Relaxed structures from a DFT study of these cases:
- methoxo(methyl)bis(methylcyclopentadienyl)hafnium adsorbed on a full inhibitor layer of butylphosphonic acid (bound by BuPO3H2 → PC4H10O3* + ½ H2; 5.4 per nm²) on bare Cu(111)
- the reaction Hf(MeCp)2Me(OMe) → Hf(MeCp)2(OMe)* + Me* (Hf(MeCp)2Me(OMe) = methoxo(methyl)bis(methylcyclopentadienyl)hafnium) at a full inhibitor layer of butylphosphonic acid (bound by BuPO3H2 → PC4H10O3* + ½ H2; 5.4 per nm²) on bare Cu(111)
- the reaction [C4H9O3P]H* + Hf(MeCp)2Me(OMe) → [C4H9O3P]Hf(MeCp)2(OMe)* + CH4 (Hf(MeCp)2Me(OMe) = methoxo(methyl)bis(methylcyclopentadienyl)hafnium) at a full inhibitor layer of butylphosphonic acid (bound by BuPO3H2 → PC4H10O3* + ½ H2; 5.4 per nm²) on bare Cu(111)
- methoxo(methyl)bis(methylcyclopentadienyl)hafnium adsorbed on a full inhibitor layer of butylphosphonic acid (bound by BuPO3H2 → PC4H10O3* + ½ H2; 5.4 per nm²), less one molecule per cell, on bare Cu(111)
- the reaction [C4H9O3P]H* + Hf(MeCp)2Me(OMe) → [C4H9O3P]Hf(MeCp)2(OMe)* + CH4 (Hf(MeCp)2Me(OMe) = methoxo(methyl)bis(methylcyclopentadienyl)hafnium) at a full inhibitor layer of butylphosphonic acid (bound by BuPO3H2 → PC4H10O3* + ½ H2; 5.4 per nm²), less one molecule per cell, on bare Cu(111)

They can include metastable forms and reference structures, such as a clean host or a free molecule. Learned potentials proposed many of the starting structures, and made any amorphous part.

A slab (C32Cu108H80O24P8), relaxed in r2SCAN+rVV10 with the first 54 atoms held:
252
Lattice="13.0813 0 0 -6.5407 11.3288 0 0 0 27.5" pbc="T T F"
Cu 2.907 0 6
Cu 7.267 0 6
Cu 11.628 0 6
Cu 0.727 1.259 6
Cu 5.087 1.259 6
Cu 9.448 1.259 6
Cu -1.454 2.518 6
Cu 2.907 2.518 6
Cu 7.267 2.518 6
Cu 0.727 3.776 6
Cu 5.087 3.776 6
Cu 9.448 3.776 6
Cu -1.454 5.035 6
Cu 2.907 5.035 6
Cu 7.267 5.035 6
Cu -3.634 6.294 6
Cu 0.727 6.294 6
Cu 5.087 6.294 6
Cu -1.454 7.553 6
Cu 2.907 7.553 6
Cu 7.267 7.553 6
Cu -3.634 8.811 6
Cu 0.727 8.811 6
Cu 5.087 8.811 6
Cu -5.814 10.07 6
Cu -1.453 10.07 6
Cu 2.907 10.07 6
Cu 1.454 0 8.055
Cu 5.814 0 8.055
Cu 10.174 0 8.055
Cu -0.727 1.259 8.055
Cu 3.634 1.259 8.055
Cu 7.994 1.259 8.055
Cu 1.454 2.518 8.055
Cu 5.814 2.518 8.055
Cu 10.174 2.518 8.055
Cu -0.727 3.776 8.055
Cu 3.634 3.776 8.055
Cu 7.994 3.776 8.055
Cu -2.907 5.035 8.055
Cu 1.454 5.035 8.055
Cu 5.814 5.035 8.055
Cu -0.727 6.294 8.055
Cu 3.634 6.294 8.055
Cu 7.994 6.294 8.055
Cu -2.907 7.553 8.055
Cu 1.454 7.553 8.055
Cu 5.814 7.553 8.055
Cu -5.087 8.811 8.055
Cu -0.727 8.811 8.055
Cu 3.634 8.811 8.055
Cu -2.907 10.07 8.055
Cu 1.454 10.07 8.055
Cu 5.814 10.07 8.055
Cu 8.717 0.004 10.084
Cu 2.172 1.21 10.093
Cu 6.523 1.243 10.138
Cu 10.887 1.259 10.102
Cu 0.003 2.524 10.1
Cu 4.356 2.481 10.077
Cu 6.523 3.735 10.078
Cu 2.152 3.773 10.076
Cu 10.887 3.791 10.144
Cu 4.341 5.024 10.057
Cu 8.732 5.014 10.083
Cu -2.17 6.293 10.123
Cu 2.151 6.313 10.126
Cu 6.525 6.28 10.071
Cu -0.033 7.549 10.149
Cu 8.702 7.533 10.095
Cu 4.347 7.556 10.141
Cu -2.187 8.765 10.111
Cu 2.174 8.793 10.084
Cu 6.534 8.778 10.112
Cu -4.34 10.03 10.141
Cu -0.016 10.042 10.091
Cu 4.371 10.053 10.113
Cu -2.179 11.28 10.116
Cu 6.539 11.306 10.076
Cu 8.698 2.497 10.155
Cu -0.023 5.04 10.163
Cu 2.872 2.496 12.025
Cu 5.025 3.752 12.047
Cu 7.239 4.976 12.007
Cu 2.95 10.084 12.046
Cu 7.253 0.007 12.093
Cu 0.745 1.246 12.08
Cu 5.042 1.209 12.144
Cu -1.447 2.542 12.087
Cu 2.893 5.031 12.054
Cu 9.395 6.232 12.054
Cu 5.074 6.254 12.088
Cu 0.757 8.795 12.085
Cu -1.443 9.933 12.111
Cu -5.783 10.023 12.097
Cu 5.111 11.327 12.094
Cu 9.464 1.236 12.187
Cu 7.187 2.487 12.242
Cu 0.749 3.789 12.196
Cu 9.403 3.752 12.171
Cu -1.475 5.039 12.219
Cu 0.723 6.337 12.159
Cu 2.964 7.543 12.212
Cu 7.227 7.458 12.158
Cu -3.648 8.748 12.16
Cu 5.115 8.825 12.201
Cu -3.646 11.277 12.185
O -3.338 7.281 13.722
O 1.571 9.882 13.683
O -0.326 1.195 13.847
O 4.75 4.427 13.899
O 4.146 0.662 13.953
O 8.979 3.644 14.115
O 0.666 6.542 14.118
O 5.77 9.184 14.09
O -1.329 9.695 14.142
O 1.231 4.073 14.235
O 6.83 6.89 14.23
O 9.721 1.219 14.253
O -1.769 5.367 14.252
O 3.129 8.014 14.33
O 6.417 2.571 14.365
O -5.014 11.043 14.726
P -2.552 6.55 14.806
P 2.388 9.251 14.821
P -1.632 11.02 14.846
H 6.341 1.31 14.937
P 5.599 3.727 14.947
H -1.85 3.952 14.941
H -1.447 8.407 14.94
H 3.327 11.234 14.918
P 9.611 2.568 14.965
H 1.347 2.915 14.972
P 1.221 5.425 14.97
H 6.713 5.587 15.034
H 2.939 6.682 14.979
P 6.388 8.138 14.998
P 0.521 0.858 15.056
H -5.256 10.108 15.061
O 6.217 0.356 15.376
O 11.047 3.076 15.41
O 2.677 5.806 15.433
O 3.382 10.322 15.383
O 1.404 2.03 15.546
O -1.656 7.614 15.545
O 6.551 4.778 15.63
H 8.826 5.199 15.743
O 7.606 8.826 15.697
H 3.882 2.405 15.881
H 0.57 8.196 15.912
H -3.305 9.876 15.943
H 4.66 6.872 16.018
C 9.457 5.994 16.139
H 5.459 10.837 16.142
H 7.819 1.755 16.222
C 1.325 8.918 16.225
C 4.536 3.184 16.285
H -0.521 4.59 16.332
H 8.777 6.842 16.314
C -2.607 10.637 16.314
C 12.593 0.374 16.446
C 5.32 7.662 16.375
H 0.825 9.878 16.39
C 8.705 2.324 16.5
H 3.897 4.052 16.475
C 0.353 5.205 16.533
H 3.332 0.188 16.556
H 11.904 1.209 16.588
H 4.697 8.531 16.599
H 8.35 3.307 16.821
H -0.015 6.191 16.828
H 9.821 0.647 17.291
H 1.61 3.632 17.329
H -2.464 4.616 17.326
H 2.507 7.492 17.337
Cu -4.493 8.698 17.254
H -1.097 9.399 17.258
H 5.817 1.835 17.383
H 6.715 6.355 17.38
C -2.954 5.585 17.451
C 2.036 8.466 17.5
C -1.874 10.107 17.543
H -5.522 10.625 17.534
C 9.412 1.6 17.643
C 5.232 2.739 17.568
C 6.036 7.173 17.631
C 0.295 0.104 17.724
C 1.161 4.571 17.666
H -2.162 6.295 17.717
H 2.839 9.171 17.746
H 5.943 3.511 17.886
H 0.889 0.983 18.002
H 10.259 2.196 18.006
H 1.988 5.231 17.951
H -3.052 8.367 18.05
H 6.653 7.989 18.062
H -1.386 10.93 18.074
H 8.295 4.851 18.308
H 4.419 5.922 18.261
H 7.61 0.723 18.386
H 3.51 1.728 18.369
H 0.229 7.74 18.403
C -2.846 9.402 18.495
H 5.265 10.222 18.55
H -0.554 3.644 18.558
C 9.13 5.497 18.601
H -3.757 10.02 18.607
C 4.236 2.485 18.693
C 5.06 6.698 18.7
C 1.079 8.376 18.684
C 8.437 1.323 18.784
H 8.683 6.489 18.769
H 3.655 3.397 18.865
C 0.271 4.295 18.873
H 0.663 9.371 18.883
C 5.939 11.02 18.884
H 4.395 7.524 18.97
H 7.989 2.268 19.116
H 11.838 0.535 19.153
H -0.195 5.233 19.199
H 6.362 5.286 19.706
H 2.954 10.975 19.66
H 1.433 2.69 19.754
H 10.164 3.99 19.764
H 2.123 6.826 19.784
H -1.466 8.413 19.843
H 5.486 1.138 19.855
C 9.749 4.992 19.896
C 5.747 6.156 19.945
C 1.724 7.83 19.949
C -2.319 9.09 19.891
H 7.291 9.644 19.877
C 9.062 0.602 19.969
C 4.899 2.05 19.993
C 1.005 3.654 20.042
C 6.724 10.555 20.102
H -2.517 5.643 20.224
H 2.552 8.466 20.275
H 9.862 1.196 20.42
H 5.584 2.82 20.359
H 1.827 4.285 20.389
H 6.402 6.91 20.393
H -1.995 10.012 20.38
H -5.645 11.318 20.429
H -3.09 8.628 20.51
H 8.323 0.398 20.747
H 9.012 4.946 20.7
H 5.021 5.855 20.703
H 4.162 1.861 20.778
H 1.009 7.773 20.773
H 0.335 3.484 20.889
H 6.067 10.328 20.944

A slab (C46Cu108H100HfO25P8, net moment 0.9 μB), relaxed in r2SCAN+rVV10 with the first 54 atoms held:
288
Lattice="13.0813 0 0 -6.5407 11.3288 0 0 0 35" pbc="T T F"
Cu 2.907 0 6
Cu 7.267 0 6
Cu 11.628 0 6
Cu 0.727 1.259 6
Cu 5.087 1.259 6
Cu 9.448 1.259 6
Cu -1.454 2.518 6
Cu 2.907 2.518 6
Cu 7.267 2.518 6
Cu 0.727 3.776 6
Cu 5.087 3.776 6
Cu 9.448 3.776 6
Cu -1.454 5.035 6
Cu 2.907 5.035 6
Cu 7.267 5.035 6
Cu -3.634 6.294 6
Cu 0.727 6.294 6
Cu 5.087 6.294 6
Cu -1.454 7.553 6
Cu 2.907 7.553 6
Cu 7.267 7.553 6
Cu -3.634 8.811 6
Cu 0.727 8.811 6
Cu 5.087 8.811 6
Cu -5.814 10.07 6
Cu -1.453 10.07 6
Cu 2.907 10.07 6
Cu 1.454 0 8.055
Cu 5.814 0 8.055
Cu 10.174 0 8.055
Cu -0.727 1.259 8.055
Cu 3.634 1.259 8.055
Cu 7.994 1.259 8.055
Cu 1.454 2.518 8.055
Cu 5.814 2.518 8.055
Cu 10.174 2.518 8.055
Cu -0.727 3.776 8.055
Cu 3.634 3.776 8.055
Cu 7.994 3.776 8.055
Cu -2.907 5.035 8.055
Cu 1.454 5.035 8.055
Cu 5.814 5.035 8.055
Cu -0.727 6.294 8.055
Cu 3.634 6.294 8.055
Cu 7.994 6.294 8.055
Cu -2.907 7.553 8.055
Cu 1.454 7.553 8.055
Cu 5.814 7.553 8.055
Cu -5.087 8.811 8.055
Cu -0.727 8.811 8.055
Cu 3.634 8.811 8.055
Cu -2.907 10.07 8.055
Cu 1.454 10.07 8.055
Cu 5.814 10.07 8.055
Cu 8.714 -0.001 10.086
Cu 2.184 1.211 10.083
Cu 10.889 1.255 10.109
Cu -0.008 2.53 10.082
Cu 4.36 2.48 10.071
Cu 6.526 3.729 10.079
Cu 2.152 3.775 10.079
Cu 4.345 5.031 10.063
Cu 8.728 5.009 10.076
Cu -2.172 6.288 10.121
Cu 2.152 6.309 10.133
Cu 6.524 6.281 10.066
Cu -0.034 7.54 10.141
Cu 8.704 7.534 10.089
Cu 4.347 7.556 10.14
Cu -2.189 8.764 10.101
Cu 2.174 8.787 10.084
Cu 6.548 8.8 10.135
Cu -0.016 10.039 10.087
Cu 4.37 10.063 10.117
Cu -2.18 11.279 10.12
Cu 6.544 11.293 10.084
Cu 6.527 1.238 10.15
Cu 8.696 2.489 10.154
Cu 10.882 3.785 10.152
Cu -0.03 5.033 10.161
Cu -4.344 10.033 10.172
Cu 0.761 1.279 12.015
Cu 2.888 2.506 12.023
Cu 5.043 3.759 12.035
Cu 7.237 4.968 12.007
Cu 9.385 6.212 12.043
Cu -1.452 2.547 12.101
Cu 2.906 5.035 12.069
Cu 5.086 6.263 12.103
Cu 7.238 7.467 12.127
Cu 0.739 8.767 12.075
Cu -1.444 9.924 12.096
Cu 2.938 10.069 12.05
Cu 0.709 11.312 12.107
Cu 5.111 11.323 12.121
Cu 5.055 1.205 12.152
Cu 9.453 1.217 12.181
Cu 9.395 3.736 12.168
Cu 0.75 3.785 12.19
Cu -1.491 5.038 12.229
Cu 0.714 6.314 12.152
Cu 2.952 7.536 12.227
Cu -3.618 8.714 12.161
Cu 5.107 8.832 12.165
Cu -5.752 10.035 12.199
Cu -3.63 11.294 12.202
Cu 7.186 2.474 12.271
O -0.438 1.104 13.688
O -3.428 7.272 13.705
O 1.469 9.852 13.664
O 4.045 0.603 13.904
O 4.587 4.216 13.89
O 8.882 3.584 14.081
O 0.581 6.404 14.089
O 6.609 6.758 14.079
O 5.547 9.05 14.069
O -1.461 9.639 14.09
O 9.626 1.161 14.226
O 1.152 3.934 14.208
O -1.914 5.32 14.222
O 6.341 2.441 14.331
O 2.98 7.95 14.306
O -5.21 10.732 14.252
P 0.506 0.578 14.788
P -2.647 6.53 14.801
P 2.259 9.192 14.814
P -1.804 10.934 14.838
P 9.534 2.516 14.936
H 1.344 2.631 14.851
P 5.498 3.576 14.927
H -1.95 3.92 14.9
P 1.146 5.287 14.94
H 6.58 5.454 14.938
P 6.234 7.997 14.915
H -1.5 8.356 14.884
H 3.217 11.162 14.915
H 6.227 1.164 14.952
H 2.834 6.58 14.963
H -5.32 9.474 15.03
O 1.472 1.704 15.274
O 10.983 3.015 15.328
O 6.039 0.252 15.415
O 2.607 5.683 15.378
O 3.255 10.256 15.383
O -1.671 7.549 15.478
O 6.443 4.665 15.552
O 7.528 8.626 15.551
H 8.663 5.311 15.785
H 0.461 8.094 15.885
H -3.533 9.786 15.934
H 5.398 10.671 15.921
H 3.836 2.25 15.954
H 4.587 6.712 16.024
C 12.606 0.154 16.216
H 7.76 1.721 16.233
C 9.361 6.063 16.157
C 1.197 8.832 16.205
C 4.492 3.05 16.31
H -0.639 4.548 16.289
C 5.249 7.519 16.339
C -2.821 10.543 16.266
H 11.983 1.041 16.373
H 8.785 6.971 16.359
H 0.669 9.772 16.393
H 3.142 0.114 16.499
C 8.659 2.282 16.485
H 3.847 3.917 16.49
C 0.288 5.076 16.5
H 4.618 8.386 16.555
H 8.326 3.269 16.817
H 0.01 6.074 16.85
H 9.805 0.603 17.232
H 1.457 3.379 17.184
H -1.45 9.18 17.227
H -2.555 4.617 17.274
H 2.407 7.405 17.295
H -5.595 10.287 17.321
H 5.819 1.758 17.419
C -3.025 5.592 17.437
H 6.671 6.255 17.356
C 1.925 8.372 17.47
C -2.08 10.029 17.501
C -6.255 11.139 17.494
C 9.41 1.555 17.6
C 5.233 2.665 17.586
C 1.063 4.321 17.582
C 6.015 7.094 17.59
H -2.22 6.287 17.702
H 2.723 9.082 17.72
H 0.92 0.655 17.791
H 10.271 2.152 17.924
H 5.943 3.457 17.852
H 1.927 4.913 17.904
H 6.654 7.914 17.936
H -1.417 10.807 17.896
H -3.782 8.882 18.128
H 8.238 4.853 18.317
H 4.389 5.896 18.317
H 5.188 9.998 18.278
H 7.637 0.685 18.427
H -0.69 3.418 18.418
H 0.124 7.62 18.364
H 3.539 1.678 18.472
C 9.085 5.486 18.608
C -3.063 9.578 18.578
C 5.853 10.802 18.617
C 5.051 6.686 18.699
C 0.968 8.259 18.651
H 11.75 0.338 18.803
C 8.483 1.286 18.782
C 4.277 2.443 18.75
C 0.155 4.022 18.771
H 8.659 6.474 18.815
H 3.706 3.362 18.922
H 4.4 7.535 18.936
H 0.537 9.245 18.857
H -3.648 10.443 18.914
H 8.054 2.234 19.128
H -0.279 4.96 19.137
H -1.849 8.011 19.451
H 1.276 2.347 19.581
H 3.01 10.928 19.632
H 10.139 3.931 19.694
H 2.032 6.708 19.732
H 6.359 5.321 19.763
C -2.386 8.908 19.765
H 7.203 9.533 19.754
C 9.157 0.57 19.944
H 5.507 1.077 19.905
C 0.851 3.298 19.914
C 9.728 4.929 19.87
C 1.62 7.705 19.909
C 6.538 10.388 19.91
C 4.99 2.033 20.03
C 5.752 6.208 19.961
H -2.535 5.569 20.21
H 2.441 8.345 20.244
H -1.662 9.578 20.238
H 9.993 1.154 20.34
H 5.741 2.778 20.311
H 1.671 3.894 20.326
H -5.942 11.211 20.309
H 6.416 6.978 20.361
H -3.112 8.603 20.527
H 0.15 3.088 20.726
H 9.004 4.856 20.686
H 5.035 5.951 20.745
H 0.9 7.63 20.728
H 5.812 10.105 20.676
H 8.454 0.399 20.763
H 4.292 1.93 20.861
H -3.927 10.712 21.271
H 8.162 6.964 22.138
C -3.642 11.243 22.188
H 1.394 1.575 22.263
C 2.353 1.189 22.57
H 12.317 0.419 22.73
Cu -4.631 9.397 22.652
H -1.65 10.341 22.702
C -2.327 11.18 22.782
H 6.7 7.6 22.913
C 7.795 7.633 22.924
H 5.699 10.029 23.127
C 3.262 1.814 23.446
C 5.58 11.034 23.533
C 4.428 0.995 23.557
H 6.395 1.807 23.716
H 4.535 11.157 23.831
H 3.138 2.783 23.909
H 8.14 7.245 23.887
C 5.654 1.31 24.348
Hf -4.065 11.095 24.617
H 6.106 0.401 24.747
H 0.327 2.107 24.654
C 6.484 11.25 24.701
C 0.463 1.157 25.148
H 5.429 1.976 25.181
H 6.678 9.205 25.554
O -2.778 10.023 25.575
C 6.902 10.259 25.631
H -1.936 8.261 26.185
C 1.207 0.94 26.34
C -2.304 9.207 26.595
C -5.428 10.886 26.65
H 1.694 1.698 26.935
H -1.476 9.694 27.124
H -3.088 8.976 27.328
H -4.96 10.393 27.488

A slab (C42Cu108H90HfO22P7), relaxed in r2SCAN+rVV10 with the first 54 atoms held:
270
Lattice="13.0813 0 0 -6.5407 11.3288 0 0 0 35" pbc="T T F"
Cu 2.907 0 6
Cu 7.267 0 6
Cu 11.628 0 6
Cu 0.727 1.259 6
Cu 5.087 1.259 6
Cu 9.448 1.259 6
Cu -1.454 2.518 6
Cu 2.907 2.518 6
Cu 7.267 2.518 6
Cu 0.727 3.776 6
Cu 5.087 3.776 6
Cu 9.448 3.776 6
Cu -1.454 5.035 6
Cu 2.907 5.035 6
Cu 7.267 5.035 6
Cu -3.634 6.294 6
Cu 0.727 6.294 6
Cu 5.087 6.294 6
Cu -1.454 7.553 6
Cu 2.907 7.553 6
Cu 7.267 7.553 6
Cu -3.634 8.811 6
Cu 0.727 8.811 6
Cu 5.087 8.811 6
Cu -5.814 10.07 6
Cu -1.453 10.07 6
Cu 2.907 10.07 6
Cu 1.454 0 8.055
Cu 5.814 0 8.055
Cu 10.174 0 8.055
Cu -0.727 1.259 8.055
Cu 3.634 1.259 8.055
Cu 7.994 1.259 8.055
Cu 1.454 2.518 8.055
Cu 5.814 2.518 8.055
Cu 10.174 2.518 8.055
Cu -0.727 3.776 8.055
Cu 3.634 3.776 8.055
Cu 7.994 3.776 8.055
Cu -2.907 5.035 8.055
Cu 1.454 5.035 8.055
Cu 5.814 5.035 8.055
Cu -0.727 6.294 8.055
Cu 3.634 6.294 8.055
Cu 7.994 6.294 8.055
Cu -2.907 7.553 8.055
Cu 1.454 7.553 8.055
Cu 5.814 7.553 8.055
Cu -5.087 8.811 8.055
Cu -0.727 8.811 8.055
Cu 3.634 8.811 8.055
Cu -2.907 10.07 8.055
Cu 1.454 10.07 8.055
Cu 5.814 10.07 8.055
Cu 4.347 0.002 10.088
Cu 2.183 1.248 10.14
Cu 6.538 1.237 10.096
Cu 10.905 1.228 10.091
Cu 0.005 2.517 10.093
Cu 4.341 2.512 10.081
Cu 8.726 2.484 10.119
Cu 2.164 3.758 10.148
Cu 6.545 3.765 10.096
Cu 10.892 3.757 10.097
Cu 0.009 5.028 10.114
Cu 4.344 5.029 10.12
Cu 8.721 4.991 10.101
Cu -2.194 6.288 10.119
Cu 2.156 6.285 10.106
Cu 6.524 6.259 10.102
Cu -0.032 7.532 10.105
Cu 4.374 7.528 10.126
Cu 8.708 7.518 10.069
Cu -2.185 8.798 10.078
Cu 2.188 8.807 10.093
Cu 6.513 8.815 10.131
Cu -4.38 10.059 10.103
Cu -0.019 10.068 10.096
Cu 4.363 10.056 10.141
Cu 2.159 11.305 10.099
Cu 6.544 11.307 10.104
Cu -3.674 8.75 12.044
Cu 5.064 1.243 12.077
Cu 9.457 1.205 12.108
Cu 0.768 1.261 12.099
Cu 7.297 2.494 12.101
Cu 11.628 2.506 12.078
Cu 5.083 3.777 12.071
Cu -1.477 5.018 12.087
Cu 2.893 5.048 12.139
Cu 7.28 4.998 12.14
Cu 9.429 6.253 12.105
Cu 2.888 7.547 12.094
Cu 7.248 7.537 12.054
Cu 0.717 8.818 12.066
Cu 2.887 10.023 12.144
Cu -1.468 10.067 12.077
Cu -3.638 11.3 12.149
Cu 5.129 11.303 12.132
Cu 2.904 2.517 12.206
Cu 9.484 3.669 12.182
Cu 0.695 3.775 12.186
Cu 5.093 6.241 12.2
Cu 0.705 6.352 12.157
Cu -1.486 7.557 12.18
Cu 5.069 8.778 12.217
Cu 7.294 10.009 12.21
Cu 0.679 11.302 12.165
O 5.672 2.44 13.701
O -0.401 0.994 13.775
O 8.376 5.765 13.847
O 3.152 11.312 13.816
O -2.527 10.402 13.888
O 0.242 3.964 14.129
O 0.529 6.539 14.133
O -2.261 7.887 14.094
O 5.327 6.135 14.239
O 4.553 8.567 14.174
O 0.655 11.259 14.239
O 9.396 3.473 14.279
O -5.712 10.183 14.294
O 3.27 2.571 14.458
H 2.714 4.09 14.695
O 2.447 5.051 14.696
H -2.385 6.494 14.722
P 9.188 4.891 14.809
P 0.852 5.202 14.769
P -2.19 9.235 14.819
P 8.583 0.06 14.873
P 0.318 0.182 14.86
P 4.741 2.647 14.906
H 6.961 8.828 14.928
H -0.217 10.162 14.909
H 2.111 1.546 15.003
H 5.137 4.856 14.991
P 5.25 7.479 14.974
H 8.991 2.2 15.116
O -2.488 5.547 15.064
O 6.704 7.952 15.364
O -0.758 9.469 15.415
O 1.471 0.998 15.538
O 5.049 4.019 15.581
H 1.863 9.17 15.558
O 8.728 1.399 15.68
H 4.939 0.483 15.773
H 4.997 10.517 15.796
H -4.223 8.75 15.885
C 2.215 10.073 16.071
C 5.086 1.475 16.202
C -3.276 9.161 16.24
H 3.28 9.928 16.244
C 5.728 11.216 16.213
H 7.492 4.185 16.293
H 3.512 6.623 16.298
H 11.742 0.83 16.399
H 6.155 1.572 16.422
C 8.397 4.791 16.411
C 0.443 5.277 16.514
C 4.407 7.208 16.536
H -0.584 5.647 16.578
H -3.477 10.19 16.562
H 8.075 5.801 16.686
H -0.104 3.22 16.793
H 4.07 8.186 16.884
H 1.095 6.04 16.955
H -2.497 7.306 17.041
H 9.783 3.27 17.081
H 1.589 3.536 17.105
H 3.183 1.504 17.225
C 0.581 3.946 17.244
H 0.506 10.738 17.244
H 5.621 5.576 17.275
H 6.858 9.717 17.284
C -2.733 8.317 17.395
C 1.48 10.266 17.4
C 4.24 1.655 17.465
C 9.337 4.195 17.461
H 0.587 8.331 17.485
C 6.36 10.67 17.493
H 10.169 4.887 17.63
C 5.228 6.531 17.632
H 0.596 0.033 17.839
H 4.337 2.682 17.838
H -1.791 8.743 17.756
H 6.092 7.159 17.878
H 2.06 10.947 18.034
H 2.217 8.376 18.129
C 1.27 8.927 18.1
H -1.884 10.988 18.14
H 8.43 7.756 18.183
H 4.558 9.772 18.269
C -3.731 8.23 18.545
C 4.664 0.675 18.553
H 7.83 3.183 18.61
H 3.51 5.702 18.619
C 5.337 10.467 18.607
C 0.288 4.082 18.734
H 11.365 0.089 18.803
H 5.702 0.88 18.835
C 8.649 3.894 18.785
H -0.689 4.562 18.86
C 4.4 6.285 18.888
H -4.014 9.244 18.853
H -0.44 2.066 19.026
H 1.02 4.761 19.187
H 8.189 4.808 19.179
H 4.035 7.242 19.28
H 1.282 2.26 19.352
H 10.091 2.407 19.405
H 2.75 0.449 19.544
C 0.306 2.742 19.453
H -2.879 6.454 19.455
C 0.727 9.066 19.514
H -0.196 9.652 19.533
H 5.518 4.575 19.597
C -3.183 7.465 19.741
H 6.459 8.98 19.712
C 3.778 0.735 19.787
C 9.633 3.322 19.794
C 5.971 9.942 19.888
H 10.442 4.03 19.991
C 5.188 5.551 19.964
H 0.518 8.09 19.959
H 3.755 1.746 20.204
H -2.305 7.968 20.155
H 1.45 9.578 20.156
H 6.079 6.117 20.25
H 6.732 10.636 20.258
H 7.746 0.646 20.386
H 0.091 2.844 20.518
H -3.925 7.376 20.538
H 4.14 0.068 20.572
H 9.163 3.085 20.749
H 5.234 9.807 20.682
H 6.82 3.103 20.917
H 4.593 5.388 20.864
H 10.373 0.819 21.226
C 7.086 0.912 21.197
C 6.585 2.205 21.47
H 7.742 4.876 22.078
C 6.547 0.029 22.168
H -1.824 3.222 22.236
H 0.18 10.295 22.231
C 10.218 0.642 22.281
H 2.59 10.023 22.313
C 5.755 2.141 22.613
H 9.428 5.125 22.573
H 4.106 3.501 22.66
C 8.45 4.76 22.912
C 3.038 10.841 22.857
C 5.74 0.791 23.041
H -0.529 2.516 23.206
C 11.48 2.727 23.182
C 5.01 3.276 23.234
C 10.696 1.467 23.331
O 8.532 3.442 23.338
H 5.611 4.185 23.268
Hf 8.141 1.549 23.352
H 8.115 5.405 23.733
H 5.205 0.416 23.9
H -1.826 3.426 23.989
H 4.702 3.034 24.251
C 3.056 10.999 24.253
C 10.281 0.881 24.543
H 2.62 10.33 24.979
H 10.453 1.29 25.528
C 7.34 1.448 25.455
H 6.465 2.095 25.573
H 7.041 0.446 25.78
H 8.099 1.799 26.161
